Relaxed structures from a DFT study of interstitial H in amorphous In-Zn oxide (In:Zn = 1:3)

They can include metastable forms and reference structures, such as a clean host or a free molecule. Learned potentials proposed many of the starting structures, and made any amorphous part.

A periodic cell (HIn18O81Zn54, charge -1), relaxed in r2SCAN:
154
Lattice="12.3486 0 0 0 12.3486 0 0 0 12.3486" pbc="T T T"
Zn 3.21 9.322 0.015
O 6.017 6.891 0.118
O 7.344 10.876 0.14
In 0.01 11.599 0.162
In 5.778 1.9 0.267
In 7.067 8.712 0.322
In 11.673 2.288 0.379
O 1.031 7.433 0.375
O 4.553 0.117 0.521
O 7.912 1.406 0.468
O 11.362 9.868 0.511
O 3.262 2.732 0.659
O 0.964 0.998 0.917
Zn 4.351 6.149 0.876
O 8.953 7.934 1.076
O 0.508 4.008 1.24
Zn 0.042 5.893 1.15
O 3.425 7.929 1.474
O 8.081 4.989 1.625
Zn 9.891 9.63 1.642
Zn 9.878 4.114 1.672
Zn 4.361 3.983 1.862
Zn 9.045 1.128 2.097
Zn 1.515 8.206 2.078
Zn 7.081 11.119 2.107
O 10.564 2.328 2.21
O 5.838 2.685 2.215
In 1.778 2.587 2.321
O 9.014 11.486 2.258
Zn 4.016 12.046 2.314
O 6.627 9.14 2.435
Zn 8.914 6.607 2.564
Zn 7.335 3.728 2.867
H 4.804 5.827 2.907
O 0.184 6.782 3.034
In 4.679 8.534 3.007
O 3.643 10.398 3.189
O 2.679 0.814 3.268
O 10.203 5.169 3.287
O 0.898 9.551 3.26
O 5.824 11.981 3.252
O 11.806 12.233 3.314
O 3.29 3.62 3.475
Zn 6.466 1.351 3.572
O 10.004 9.282 3.558
Zn 1.242 11.69 3.65
O 8.281 1.937 3.776
O 4.755 6.348 3.769
Zn 11.427 1.684 3.876
Zn 10.264 11.267 3.856
Zn 8.008 9.075 3.963
O 0.528 2.997 4.115
In 12.182 5.009 4.127
O 8.177 7.181 4.298
In 11.752 8.35 4.336
Zn 3.761 2.007 4.473
O 7.326 4.542 4.623
Zn 6.501 6.307 4.61
Zn 2.38 9.486 4.705
Zn 5.009 10.79 4.683
Zn 3.465 5.082 4.758
Zn 9.23 4.671 5.035
O 4.131 8.686 5.038
O 5.606 2.012 5.183
O 6.774 9.926 5.258
O 1.618 5.231 5.369
O 1.693 11.216 5.505
Zn 8.785 1.573 5.655
O 10.774 1.618 5.74
O 9.722 11.259 5.709
O 0.965 8.505 5.803
Zn 1.43 3.241 5.899
O 10.963 4.808 5.913
O 10.473 7.808 6.044
O 2.896 2.016 6.225
In 6.519 3.566 6.304
O 4.547 4.49 6.299
Zn 5.566 8.707 6.337
O 6.404 6.946 6.438
Zn 5.69 0.61 6.488
Zn 1.514 6.822 6.5
Zn 8.368 7.553 6.484
Zn 7.912 10.934 6.481
O 4.515 11.482 6.474
Zn 2.728 0.096 6.57
O 8.672 3.325 6.723
Zn 10.243 9.555 6.797
Zn 10.919 0.013 6.895
O 7.633 0.49 6.913
Zn 0.879 10.238 6.959
In 11.03 3.121 7.265
Zn 10.725 6.228 7.378
Zn 3.866 3.034 7.603
O 8.434 9.351 7.577
In 5.022 6.016 7.719
O 11.486 10.682 7.723
O 0.813 3.284 7.781
O 2.957 6.481 7.838
O 0.211 6.447 7.981
O 8.8 6.354 7.969
O 5.248 1.625 8.103
O 4.896 8.781 8.131
O 1.782 12.331 8.225
O 6.425 4.28 8.274
Zn 5.007 10.673 8.262
O 11.124 1.3 8.439
Zn 1.681 5.011 8.575
O 1.572 9.37 8.584
Zn 3.147 8.246 8.682
In 8.445 4.332 8.815
O 10.544 4.426 8.841
Zn 0.145 8.051 8.912
In 7.141 0.92 9.018
In 0.773 1.494 9.229
O 6.659 11.191 9.239
O 3.475 3.929 9.257
Zn 7.625 6.979 9.449
Zn 8.2 9.961 9.45
Zn 4.131 1.056 9.588
O 5.718 6.436 9.641
O 8.586 2.247 9.739
Zn 11.068 10.64 9.686
O 3.998 11.391 9.783
In 1.974 10.971 9.896
Zn 10.166 0.964 10.08
O 11.286 8.763 10.118
O 9.321 11.488 10.093
Zn 5.11 4.578 10.298
O 0.125 11.851 10.385
O 1.096 5.256 10.459
O 2.557 1.523 10.55
O 5.837 1.02 10.707
In 11.4 4.686 10.701
O 8.399 5.547 10.708
O 3.058 8.191 10.666
O 8.062 8.435 10.693
O 0.189 2.804 10.831
Zn 4.974 7.713 10.829
In 2.343 3.602 11.24
In 5.603 11.314 11.243
Zn 2.142 6.641 11.308
Zn 8.349 2.915 11.595
O 6.367 3.679 11.565
O 3.623 5.34 11.599
Zn 9.352 7.108 11.583
Zn 11.862 8.274 11.872
O 5.151 9.398 11.871
O 10.6 0.567 12.039
O 11.068 6.341 12.009
O 10.106 3.638 12.103
O 2.088 10.893 12.093
Zn 8.849 12.01 12.078
Zn 2.721 0.661 12.333
Zn 7.147 5.337 12.275

A periodic cell (HIn18O81Zn54, charge -1), relaxed in HSE06:
154
Lattice="12.3486 0 0 0 12.3486 0 0 0 12.3486" pbc="T T T"
Zn 2.711 0.699 0
O 6.027 6.901 0.097
O 7.342 10.872 0.131
In 0.015 11.597 0.119
In 5.819 1.88 0.266
In 7.069 8.714 0.311
In 11.668 2.274 0.38
O 1.019 7.42 0.383
O 4.55 0.139 0.52
O 7.927 1.4 0.457
O 11.373 9.882 0.516
O 3.187 2.747 0.675
O 0.937 0.977 0.927
Zn 4.37 6.148 0.886
O 8.943 7.929 1.078
Zn 0.024 5.89 1.152
O 0.453 4 1.28
O 3.422 7.946 1.468
O 8.092 4.972 1.614
Zn 9.903 9.619 1.646
Zn 9.883 4.086 1.681
Zn 4.346 3.97 1.863
Zn 9.04 1.116 2.103
Zn 1.513 8.193 2.078
Zn 7.079 11.111 2.098
O 10.562 2.303 2.206
O 5.825 2.651 2.205
In 1.754 2.597 2.329
O 9.01 11.473 2.259
Zn 4.027 12.068 2.323
O 6.618 9.138 2.421
Zn 8.904 6.587 2.573
Zn 7.284 3.745 2.846
H 4.804 5.856 2.927
In 4.673 8.558 2.983
O 0.159 6.77 3.05
O 3.641 10.409 3.168
O 2.67 0.827 3.261
O 10.198 5.146 3.297
O 0.899 9.531 3.27
O 5.832 11.981 3.253
O 11.805 12.235 3.394
O 3.268 3.618 3.477
Zn 6.471 1.349 3.587
O 10.018 9.276 3.562
Zn 1.247 11.704 3.668
O 8.282 1.927 3.782
O 4.75 6.377 3.777
Zn 11.42 1.692 3.891
Zn 10.255 11.257 3.862
Zn 8.003 9.07 3.954
O 0.518 3.005 4.119
In 12.173 5.002 4.132
O 8.17 7.186 4.298
In 11.76 8.345 4.336
Zn 3.749 2.019 4.474
O 7.314 4.547 4.603
Zn 6.496 6.314 4.622
Zn 3.463 5.088 4.741
Zn 2.384 9.49 4.694
Zn 5.01 10.783 4.682
Zn 9.233 4.627 5.03
O 4.156 8.728 5.011
O 5.603 2.025 5.185
O 6.784 9.925 5.258
O 1.614 5.233 5.358
O 1.71 11.209 5.518
Zn 8.785 1.567 5.666
O 9.71 11.281 5.718
O 10.768 1.64 5.762
O 0.975 8.489 5.794
Zn 1.433 3.251 5.9
O 10.973 4.8 5.92
O 10.488 7.826 6.039
O 2.894 2.021 6.224
In 6.521 3.583 6.276
O 4.55 4.494 6.289
Zn 5.565 8.702 6.334
Zn 5.683 0.636 6.498
Zn 1.511 6.807 6.506
O 6.395 6.942 6.452
Zn 8.365 7.559 6.499
Zn 7.907 10.941 6.482
O 4.53 11.495 6.473
Zn 2.732 0.096 6.58
O 8.663 3.34 6.696
Zn 10.23 9.574 6.787
Zn 10.936 0.021 6.891
O 7.619 0.498 6.928
Zn 0.886 10.195 6.939
In 11.045 3.128 7.276
Zn 10.735 6.239 7.355
Zn 3.881 3.038 7.597
O 8.435 9.356 7.579
In 5.024 5.995 7.716
O 11.508 10.681 7.699
O 0.812 3.289 7.784
O 2.972 6.485 7.831
O 8.811 6.348 7.968
O 0.213 6.452 7.991
O 5.235 1.624 8.123
O 4.904 8.804 8.126
O 6.442 4.277 8.237
O 1.838 0.04 8.261
Zn 5.011 10.689 8.269
O 11.146 1.307 8.441
Zn 1.688 5.016 8.59
O 1.602 9.387 8.584
Zn 3.17 8.245 8.684
In 8.447 4.331 8.791
O 10.535 4.4 8.858
Zn 0.183 8.062 8.916
In 7.116 0.93 9.019
In 0.777 1.514 9.239
O 3.472 3.935 9.252
O 6.663 11.207 9.251
Zn 7.622 6.96 9.455
Zn 8.196 9.963 9.455
Zn 4.117 1.041 9.603
O 5.71 6.422 9.625
O 8.571 2.237 9.72
Zn 11.088 10.637 9.664
O 4.003 11.384 9.8
In 1.98 10.992 9.883
Zn 10.161 0.956 10.061
O 11.324 8.772 10.116
O 9.341 11.472 10.089
Zn 5.088 4.587 10.321
O 0.134 11.859 10.362
O 1.09 5.247 10.472
O 2.555 1.548 10.562
O 5.838 1.011 10.714
In 11.4 4.672 10.705
O 8.385 5.524 10.701
O 3.067 8.165 10.663
O 8.059 8.423 10.69
O 0.191 2.805 10.844
Zn 4.982 7.703 10.831
In 2.339 3.608 11.24
In 5.601 11.316 11.247
Zn 2.145 6.629 11.332
Zn 8.361 2.913 11.575
O 6.361 3.663 11.569
O 3.617 5.328 11.607
Zn 9.333 7.078 11.594
Zn 11.856 8.278 11.878
O 5.161 9.405 11.862
O 10.608 0.565 12.022
O 11.063 6.335 11.991
O 10.115 3.628 12.1
O 2.08 10.889 12.063
Zn 8.856 12 12.061
Zn 7.131 5.324 12.279
Zn 3.215 9.324 12.335

A periodic cell (HIn18O81Zn54, charge -1), relaxed in r2SCAN:
154
Lattice="12.3486 0 0 0 12.3486 0 0 0 12.3486" pbc="T T T"
H 3.99 5.04 0.009
Zn 3.208 9.296 0.028
O 7.32 10.86 0.138
O 5.985 6.849 0.247
In 0.007 11.59 0.157
In 5.757 1.876 0.271
In 7.036 8.705 0.323
In 11.677 2.269 0.362
O 1.033 7.389 0.446
O 7.891 1.383 0.489
O 11.412 9.841 0.528
O 4.539 0.075 0.552
O 3.256 2.709 0.585
O 0.965 0.989 0.908
O 8.971 7.999 0.971
O 0.503 3.994 1.21
Zn 12.329 5.883 1.224
Zn 4.537 6.309 1.497
Zn 9.908 4.106 1.618
O 8.091 4.931 1.585
O 3.45 8.04 1.582
Zn 9.902 9.662 1.619
Zn 4.352 3.97 1.848
Zn 9.051 1.119 2.101
Zn 1.538 8.202 2.144
Zn 7.109 11.087 2.11
O 10.558 2.334 2.195
O 5.858 2.743 2.195
O 9.036 11.477 2.228
In 1.776 2.595 2.298
Zn 8.936 6.62 2.317
Zn 4.017 12.009 2.355
O 6.637 9.127 2.469
Zn 7.425 3.704 2.91
O 10.359 5.317 3.068
O 0.27 6.83 3.096
In 4.689 8.556 3.202
O 5.881 12.031 3.217
O 2.686 0.825 3.258
O 0.919 9.596 3.291
O 11.787 12.259 3.314
O 3.281 3.649 3.447
O 3.751 10.437 3.432
O 4.857 6.371 3.506
O 10.002 9.272 3.538
Zn 6.433 1.421 3.564
Zn 1.214 11.71 3.676
O 8.273 1.922 3.766
Zn 11.409 1.715 3.876
Zn 10.262 11.267 3.851
Zn 8.041 8.959 3.966
O 0.53 3.013 4.109
In 12.235 5.034 4.142
O 8.25 7.03 4.113
In 11.735 8.373 4.35
Zn 3.765 2.059 4.457
Zn 6.485 6.277 4.468
O 7.441 4.561 4.646
Zn 3.566 5.244 4.607
Zn 5.167 10.962 4.713
Zn 9.26 5.323 4.8
Zn 2.333 9.504 4.788
O 3.847 8.357 5.138
O 5.615 2.071 5.199
O 6.749 9.836 5.244
O 1.698 5.264 5.342
O 1.672 11.244 5.527
Zn 8.735 1.618 5.66
O 10.724 1.611 5.717
O 9.709 11.207 5.694
O 10.859 4.868 5.825
Zn 1.467 3.286 5.881
O 0.84 8.552 5.883
O 10.328 7.772 6.033
O 2.909 2.021 6.208
O 4.592 4.575 6.237
Zn 5.4 8.682 6.229
In 6.578 3.652 6.309
O 6.416 6.976 6.32
Zn 5.689 0.67 6.505
Zn 1.556 6.873 6.47
Zn 7.894 10.9 6.462
O 4.551 11.491 6.498
Zn 2.751 0.104 6.558
Zn 8.256 7.618 6.683
Zn 10.246 9.527 6.791
Zn 10.843 0.007 6.893
O 7.617 0.433 6.902
O 8.606 3.185 6.935
Zn 0.865 10.325 7.035
In 10.93 3.147 7.195
Zn 10.682 6.223 7.391
Zn 3.912 3.08 7.513
O 8.429 9.383 7.614
O 0.742 3.289 7.719
In 5.005 6.133 7.665
O 11.43 10.676 7.749
O 0.187 6.449 7.939
O 2.926 6.475 7.872
O 8.75 6.328 8.035
O 5.266 1.658 8.122
O 4.854 8.714 8.07
O 1.711 12.275 8.162
O 6.387 4.322 8.306
Zn 5.03 10.602 8.263
O 11.067 1.305 8.411
Zn 1.627 5.013 8.523
O 1.564 9.368 8.636
O 10.544 4.443 8.823
Zn 3.131 8.226 8.771
In 8.437 4.286 8.869
Zn 0.132 8.046 8.892
In 7.15 0.89 9.017
In 0.721 1.473 9.136
O 3.442 3.826 9.207
O 6.645 11.168 9.249
Zn 7.542 6.928 9.5
Zn 8.181 9.951 9.486
Zn 4.137 1.039 9.565
O 5.652 6.415 9.648
Zn 11.042 10.591 9.711
O 3.993 11.358 9.746
O 8.572 2.206 9.79
In 1.964 11.007 9.905
Zn 10.169 0.939 10.083
Zn 5.214 4.404 10.059
O 11.259 8.703 10.137
O 9.306 11.469 10.121
O 1.111 5.218 10.439
O 0.09 11.828 10.377
O 2.514 1.395 10.497
O 5.815 0.984 10.713
In 11.411 4.672 10.686
O 8.364 5.527 10.739
O 3.034 8.086 10.737
O 8.017 8.41 10.684
O 0.183 2.761 10.782
Zn 4.905 7.531 10.992
In 2.302 3.475 11.118
In 5.574 11.279 11.242
O 3.64 5.209 11.448
Zn 2.098 6.562 11.401
O 6.347 3.636 11.522
Zn 9.382 7.135 11.491
Zn 8.341 2.885 11.628
O 5.139 9.351 11.848
Zn 11.895 8.244 11.889
O 10.592 0.551 12.05
O 11.065 6.321 12.005
O 10.118 3.605 12.057
O 2.091 10.875 12.094
Zn 8.826 12.006 12.085
Zn 2.721 0.629 12.337
Zn 7.085 5.287 12.268

A periodic cell (HIn18O81Zn54, charge -1), relaxed in HSE06:
154
Lattice="12.3486 0 0 0 12.3486 0 0 0 12.3486" pbc="T T T"
Zn 3.212 9.295 0.008
O 7.316 10.858 0.131
In 0.011 11.584 0.113
O 5.997 6.865 0.248
In 5.803 1.851 0.272
In 7.037 8.711 0.318
In 11.673 2.253 0.361
O 1.02 7.373 0.449
O 4.539 0.097 0.546
O 7.91 1.379 0.476
O 11.421 9.851 0.529
O 3.171 2.711 0.591
O 0.935 0.962 0.918
O 8.96 7.992 0.978
O 0.453 3.982 1.244
Zn 12.315 5.878 1.222
Zn 4.54 6.3 1.513
Zn 9.916 4.081 1.623
O 8.095 4.903 1.58
O 3.443 8.049 1.58
Zn 9.917 9.646 1.626
Zn 4.332 3.952 1.82
Zn 9.049 1.106 2.104
Zn 1.533 8.184 2.146
Zn 7.107 11.082 2.106
O 10.556 2.31 2.19
O 5.841 2.707 2.187
O 9.034 11.464 2.229
In 1.755 2.602 2.301
Zn 8.918 6.596 2.317
Zn 4.029 12.038 2.359
O 6.633 9.128 2.461
Zn 7.389 3.7 2.904
O 10.358 5.302 3.068
O 0.249 6.822 3.112
In 4.686 8.57 3.178
O 5.887 12.029 3.223
O 2.678 0.839 3.251
O 0.918 9.579 3.3
O 3.265 3.647 3.439
O 3.753 10.446 3.398
O 11.786 12.263 3.393
O 4.862 6.409 3.526
O 10.018 9.267 3.546
Zn 6.434 1.415 3.582
Zn 1.218 11.715 3.689
O 8.268 1.921 3.766
Zn 11.402 1.725 3.889
Zn 10.254 11.259 3.855
Zn 8.042 8.951 3.957
O 0.521 3.025 4.111
In 12.227 5.031 4.144
O 8.25 7.028 4.111
In 11.745 8.37 4.354
Zn 3.756 2.075 4.454
Zn 6.485 6.288 4.489
O 7.431 4.562 4.638
Zn 3.568 5.24 4.585
Zn 5.154 10.941 4.706
Zn 9.258 5.312 4.788
Zn 2.339 9.508 4.775
O 3.889 8.422 5.12
O 5.614 2.091 5.204
O 6.758 9.839 5.241
O 1.694 5.267 5.33
O 1.69 11.238 5.535
Zn 8.732 1.632 5.668
O 10.714 1.638 5.735
O 9.697 11.228 5.701
O 10.86 4.869 5.826
Zn 1.464 3.293 5.88
O 0.848 8.54 5.876
O 10.341 7.788 6.036
O 2.907 2.03 6.203
O 4.601 4.583 6.233
Zn 5.421 8.681 6.242
In 6.579 3.67 6.301
O 6.421 6.97 6.346
Zn 5.688 0.695 6.513
Zn 1.55 6.858 6.475
Zn 7.889 10.913 6.458
O 4.568 11.509 6.49
Zn 2.755 0.109 6.561
Zn 8.259 7.626 6.72
Zn 10.231 9.55 6.782
Zn 10.857 0.018 6.886
O 7.608 0.447 6.914
O 8.596 3.21 6.926
Zn 0.878 10.295 7.019
In 10.933 3.156 7.207
Zn 10.692 6.232 7.378
Zn 3.923 3.082 7.505
O 8.427 9.396 7.618
O 0.732 3.291 7.716
In 5.005 6.121 7.665
O 11.452 10.68 7.723
O 0.193 6.45 7.95
O 2.94 6.484 7.864
O 5.258 1.661 8.139
O 8.761 6.325 8.052
O 4.871 8.737 8.075
O 1.742 12.316 8.181
O 6.389 4.321 8.296
Zn 5.031 10.622 8.264
O 11.081 1.313 8.412
Zn 1.635 5.016 8.538
O 1.598 9.384 8.632
O 10.536 4.425 8.84
Zn 3.159 8.227 8.777
In 8.435 4.287 8.856
Zn 0.174 8.057 8.891
In 7.13 0.897 9.018
In 0.722 1.487 9.138
O 3.425 3.828 9.193
O 6.648 11.184 9.26
Zn 7.533 6.91 9.518
Zn 8.175 9.952 9.495
Zn 4.133 1.029 9.58
O 5.64 6.411 9.635
Zn 11.062 10.591 9.685
O 8.558 2.197 9.773
O 3.996 11.357 9.757
In 1.97 11.027 9.891
Zn 10.163 0.932 10.068
Zn 5.205 4.401 10.057
O 11.306 8.717 10.129
O 9.325 11.452 10.119
O 0.101 11.836 10.355
O 2.511 1.411 10.499
O 1.106 5.207 10.453
O 5.82 0.974 10.719
In 11.414 4.656 10.69
O 8.338 5.498 10.744
O 3.042 8.063 10.74
O 8.016 8.399 10.688
O 0.186 2.758 10.789
Zn 4.912 7.52 11.005
In 2.297 3.474 11.111
In 5.572 11.28 11.243
O 3.641 5.187 11.431
Zn 2.107 6.547 11.421
O 6.339 3.614 11.525
Zn 9.352 7.093 11.514
Zn 8.351 2.888 11.609
O 5.145 9.359 11.843
Zn 11.886 8.244 11.891
O 10.601 0.545 12.034
O 11.057 6.313 11.987
O 10.13 3.594 12.054
O 2.086 10.873 12.065
Zn 8.832 11.996 12.07
Zn 2.71 0.658 12.346
H 3.999 5.036 12.333
Zn 7.049 5.269 12.286
